Relaxed surfaces of MnZn3S4 (P-4m2)

Miller indices refer to the conventional cell with roughly a = 3.8 Å, c = 11.0 Å. A slab's termination, or an adsorbate's site, needn't be the most stable one. Unless it was free, the lattice is the bulk crystal's, which may come from another functional.

A (100) slab (6 Mn, 24 S and 18 Zn atoms), relaxed in r2SCAN with the first 16 atoms held:
48
Lattice="7.6473 0 0 -3.8237 10.9408 0 0 0 23.8392" pbc="T T F"
Zn 1.912 2.787 10.964
Zn 5.736 2.787 10.964
S 0 4.129 10.964
S 3.824 4.129 10.964
Zn -1.912 8.153 10.964
Zn 1.912 8.153 10.964
S 0 9.501 10.964
S 3.824 9.501 10.964
Mn 0 0 12.876
Mn 3.824 0 12.876
S 1.912 1.44 12.876
S 5.736 1.44 12.876
Zn 0 5.47 12.876
Zn 3.824 5.47 12.876
S -1.912 6.812 12.876
S 1.912 6.812 12.876
S 0 4.188 7.041
S 3.824 4.188 7.041
S 0 9.554 6.98
S 3.824 9.554 6.98
Zn 1.912 3.135 7.589
Zn 5.736 3.135 7.589
Zn -1.912 8.52 7.565
Zn 1.912 8.52 7.565
Zn 0 5.447 8.986
Zn 3.824 5.447 8.986
Mn 0 10.89 8.964
Mn 3.824 10.89 8.964
S 1.912 1.398 9.068
S 5.736 1.398 9.068
S -1.912 6.796 9.063
S 1.912 6.796 9.063
S 0 4.106 14.765
S 3.824 4.106 14.765
Zn -1.912 8.123 14.849
Zn 1.912 8.123 14.849
S 0 9.481 14.788
S 3.824 9.481 14.788
Zn 1.912 2.757 14.857
Zn 5.736 2.757 14.857
Mn 0 0.351 16.297
Mn 3.824 0.351 16.297
Zn 0 5.821 16.264
Zn 3.824 5.821 16.264
S 1.912 1.543 16.818
S 5.736 1.543 16.818
S -1.912 6.878 16.808
S 1.912 6.878 16.808

A (114) slab (12 Mn, 48 S and 36 Zn atoms), relaxed in r2SCAN:
96
Lattice="5.4075 0 0 0 30.7678 0 0 0 23.9954" pbc="T T F"
S 1.313 5.8 7.007
S 1.313 21.184 7.007
S 1.356 1.982 7.06
S 1.4 9.798 7.092
S 1.366 13.579 7.097
S 1.356 17.366 7.06
S 1.4 25.182 7.092
S 1.366 28.963 7.097
Zn 0.302 3.885 7.626
Mn 0.287 7.801 7.573
Zn 0.302 19.269 7.626
Mn 0.287 23.185 7.573
Zn 0.294 0.091 7.657
Zn 0.306 11.68 7.667
Zn 0.294 15.474 7.657
Zn 0.306 27.063 7.667
Zn 2.628 1.994 8.989
Mn 2.597 5.894 8.995
Zn 2.632 13.569 9.033
Zn 2.628 17.378 8.989
Mn 2.597 21.278 8.995
Zn 2.632 28.953 9.033
S 3.98 0.093 9.146
S 3.961 3.92 9.095
Zn 2.622 9.765 9.051
S 3.98 15.477 9.146
S 3.961 19.304 9.095
Zn 2.622 25.149 9.051
S 3.965 7.852 9.176
S 3.99 11.667 9.162
S 3.965 23.236 9.176
S 3.99 27.051 9.162
S 1.285 2.004 10.956
S 1.283 5.951 11.031
S 1.287 9.768 11.013
S 1.293 13.575 11.001
S 1.285 17.388 10.956
S 1.283 21.334 11.031
S 1.287 25.152 11.013
S 1.293 28.959 11.001
Zn 5.337 0.094 11.07
Mn 5.331 3.972 11.075
Zn 5.332 7.863 11.096
Zn 5.336 11.675 11.09
Zn 5.337 15.478 11.07
Mn 5.331 19.356 11.075
Zn 5.332 23.247 11.096
Zn 5.336 27.059 11.09
Mn 2.627 2.086 12.921
Zn 2.633 5.964 12.925
Zn 2.633 9.767 12.905
Zn 2.629 13.579 12.9
Mn 2.627 17.47 12.921
Zn 2.633 21.348 12.925
Zn 2.633 25.151 12.905
Zn 2.629 28.963 12.9
S 3.987 0.108 12.965
S 3.989 4.054 13.039
S 3.997 7.867 12.995
S 3.991 11.674 12.982
S 3.987 15.491 12.965
S 3.989 19.438 13.039
S 3.997 23.25 12.995
S 3.991 27.058 12.982
S 1.277 5.965 14.849
S 1.286 9.775 14.834
S 1.261 13.59 14.819
S 1.277 21.349 14.849
S 1.286 25.159 14.834
S 1.261 28.974 14.819
S 1.257 2.138 14.9
Zn 5.325 11.677 14.945
S 1.257 17.522 14.9
Zn 5.325 27.061 14.945
Mn 5.3 0.164 15
Zn 5.332 4.064 15.006
Zn 5.336 7.873 14.963
Mn 5.3 15.548 15
Zn 5.332 19.448 15.006
Zn 5.336 23.257 14.963
Zn 2.998 5.968 16.339
Zn 3.009 9.762 16.328
Zn 2.998 21.351 16.339
Zn 3.009 25.146 16.328
Zn 3.006 2.173 16.369
Mn 2.99 13.641 16.423
Zn 3.006 17.557 16.369
Mn 2.99 29.025 16.423
S 4.06 4.076 16.936
S 4.07 7.863 16.898
S 4.104 11.644 16.903
S 4.06 19.46 16.936
S 4.07 23.247 16.898
S 4.104 27.027 16.903
S 4.016 0.258 16.988
S 4.016 15.642 16.988

A (201) slab (12 Mn, 48 S and 36 Zn atoms), relaxed in r2SCAN with the first 36 atoms held:
96
Lattice="7.6473 0 0 -3.8237 22.2132 0 0 0 25.332" pbc="T T F"
S 0 9.03 10.659
S 3.824 9.03 10.659
Mn 0 21.555 10.907
Mn 3.824 21.555 10.907
S 1.912 0.76 11.154
S 5.736 0.76 11.154
Zn -1.912 13.194 11.386
Zn 1.912 13.194 11.386
S 0 14.516 11.617
S 3.824 14.516 11.617
Zn 0 4.731 11.848
Zn 3.824 4.731 11.848
S 1.912 6.052 12.079
S 5.736 6.052 12.079
Zn -1.912 18.48 12.31
Zn 1.912 18.48 12.31
S 0 19.808 12.542
S 3.824 19.808 12.542
Mn 0 10.119 12.79
Mn 3.824 10.119 12.79
S -1.912 11.537 13.038
S 1.912 11.537 13.038
Zn 1.912 1.759 13.27
Zn 5.736 1.759 13.27
S 0 3.08 13.501
S 3.824 3.08 13.501
Zn 0 15.508 13.732
Zn 3.824 15.508 13.732
S -1.912 16.829 13.962
S 1.912 16.829 13.962
Zn 1.912 7.044 14.193
Zn 5.736 7.044 14.193
S 0 8.372 14.425
S 3.824 8.372 14.425
Mn 0 20.897 14.673
Mn 3.824 20.897 14.673
S 1.912 1.629 7.268
S 5.736 1.629 7.268
Mn 0 0.441 7.67
Mn 3.824 0.441 7.67
S 0 15.395 7.693
S 3.824 15.395 7.693
Zn -1.912 14.29 8.042
Zn 1.912 14.29 8.042
S 1.912 6.824 8.218
S 5.736 6.824 8.218
Zn 0 5.69 8.57
Zn 3.824 5.69 8.57
S 0 20.478 8.628
S 3.824 20.478 8.628
S -1.912 12.279 9.112
S 1.912 12.279 9.112
Zn -1.912 19.34 9.068
Zn 1.912 19.34 9.068
Zn 1.912 2.435 9.476
Zn 5.736 2.435 9.476
S 0 3.728 9.728
S 3.824 3.728 9.728
Mn 0 11.115 9.76
Mn 3.824 11.115 9.76
Zn 0 16.108 9.928
Zn 3.824 16.108 9.928
S -1.912 17.437 10.188
S 1.912 17.437 10.188
Zn 1.912 7.661 10.394
Zn 5.736 7.661 10.394
S 1.912 0.102 14.854
S 5.736 0.102 14.854
S 0 13.831 15.323
S 3.824 13.831 15.323
Zn -1.912 12.489 15.352
Zn 1.912 12.489 15.352
Zn 0 4.061 15.722
Zn 3.824 4.061 15.722
S 1.912 5.377 15.813
S 5.736 5.377 15.813
Zn -1.912 18.017 16.253
Zn 1.912 18.017 16.253
S 0 19.274 16.319
S 3.824 19.274 16.319
Zn 1.912 1.512 16.657
Zn 5.736 1.512 16.657
Mn 0 9.503 16.693
Mn 3.824 9.503 16.693
S 1.912 10.849 16.851
S 5.736 10.849 16.851
Zn 0 15.353 17.065
Zn 3.824 15.353 17.065
S 0 2.448 17.373
S 3.824 2.448 17.373
Zn 1.912 6.865 17.595
Zn 5.736 6.865 17.595
S -1.912 16.26 17.778
S 1.912 16.26 17.778
S 0 7.727 18.336
S 3.824 7.727 18.336

A (113) slab (12 Mn, 48 S and 36 Zn atoms), relaxed in r2SCAN with the first 34 atoms held:
96
Lattice="10.815 0 0 -2.7037 13.6196 0 0 0 27.3117" pbc="T T F"
Mn 2.704 10.399 11.484
Mn 8.111 10.399 11.484
S -1.352 8.438 11.713
S 4.056 8.438 11.713
Zn 2.704 6.55 11.996
Zn 8.111 6.55 11.996
S 4.056 4.667 12.283
S 9.463 4.667 12.283
Zn 2.704 2.784 12.57
Zn 8.111 2.784 12.57
S 4.056 0.902 12.857
S 9.463 0.902 12.857
Zn 0 12.638 13.144
Zn 5.407 12.638 13.144
S 1.352 10.75 13.427
S 6.759 10.75 13.427
Mn 0 8.789 13.656
Mn 5.407 8.789 13.656
S 1.352 6.827 13.885
S 6.759 6.827 13.885
Zn 0 4.939 14.168
Zn 5.407 4.939 14.168
S 1.352 3.057 14.455
S 6.759 3.057 14.455
Zn 0 1.174 14.742
Zn 5.407 1.174 14.742
S -1.352 12.911 15.029
S 4.056 12.911 15.029
Zn 2.704 11.028 15.316
Zn 8.111 11.028 15.316
S -1.352 9.14 15.599
S 4.056 9.14 15.599
Mn 2.704 7.179 15.828
Mn 8.111 7.179 15.828
S -1.638 11.645 7.235
S 4.494 11.712 7.295
Mn 6.887 12.036 7.499
S 4.171 7.872 7.82
S -1.209 7.781 7.869
Zn 8.541 9.697 8.13
Zn 3.3 9.941 8.083
S 4.119 4.133 8.4
S 9.544 4.058 8.402
Zn 8.484 6.021 8.697
Zn 3.067 6.103 8.661
S 4.086 0.357 8.902
S 9.431 0.29 9.112
Mn -0.107 12.116 9.079
Zn 3.048 2.317 9.186
Zn 8.398 2.325 9.222
S 1.4 10.159 9.435
Mn 5.189 12.089 9.497
S 6.722 10.099 9.568
Zn 0.071 8.226 9.766
Zn 5.386 8.159 9.756
S 1.336 6.286 10.13
S 6.74 6.278 10.129
Zn -0.02 4.369 10.343
Zn 5.371 4.38 10.328
S 1.326 2.489 10.691
S 6.7 2.489 10.709
Zn 5.246 0.6 10.857
Zn 0.025 0.54 10.972
S -1.301 12.317 11.213
S 3.929 12.407 11.389
S 9.338 5.172 15.922
S 4.105 5.259 16.099
Zn 2.722 3.421 16.343
Zn 7.957 3.356 16.452
S 4.026 1.474 16.621
S 9.408 1.465 16.603
Zn -0.026 13.216 16.975
Zn 5.377 13.189 16.978
S 1.323 11.302 17.178
S 6.753 11.288 17.187
Zn 5.48 9.349 17.549
Zn -0.021 9.419 17.552
S 1.307 7.472 17.74
Mn -0.223 5.479 17.82
S 6.815 7.422 17.879
Zn 0.286 1.606 18.101
Zn 5.752 1.665 18.116
S 1.31 3.651 18.206
Mn 5.303 5.468 18.231
S 6.799 3.616 18.406
Zn 3.07 11.534 18.611
Zn 8.482 11.493 18.655
S -1.283 13.48 18.914
S 4.131 13.481 18.907
Zn 8.713 7.65 19.232
Zn 3.128 7.861 19.177
S 4.192 9.774 19.441
S -1.229 9.723 19.493
Mn 1.476 5.526 19.816
S -0.914 5.875 20.021
S 3.766 5.915 20.075
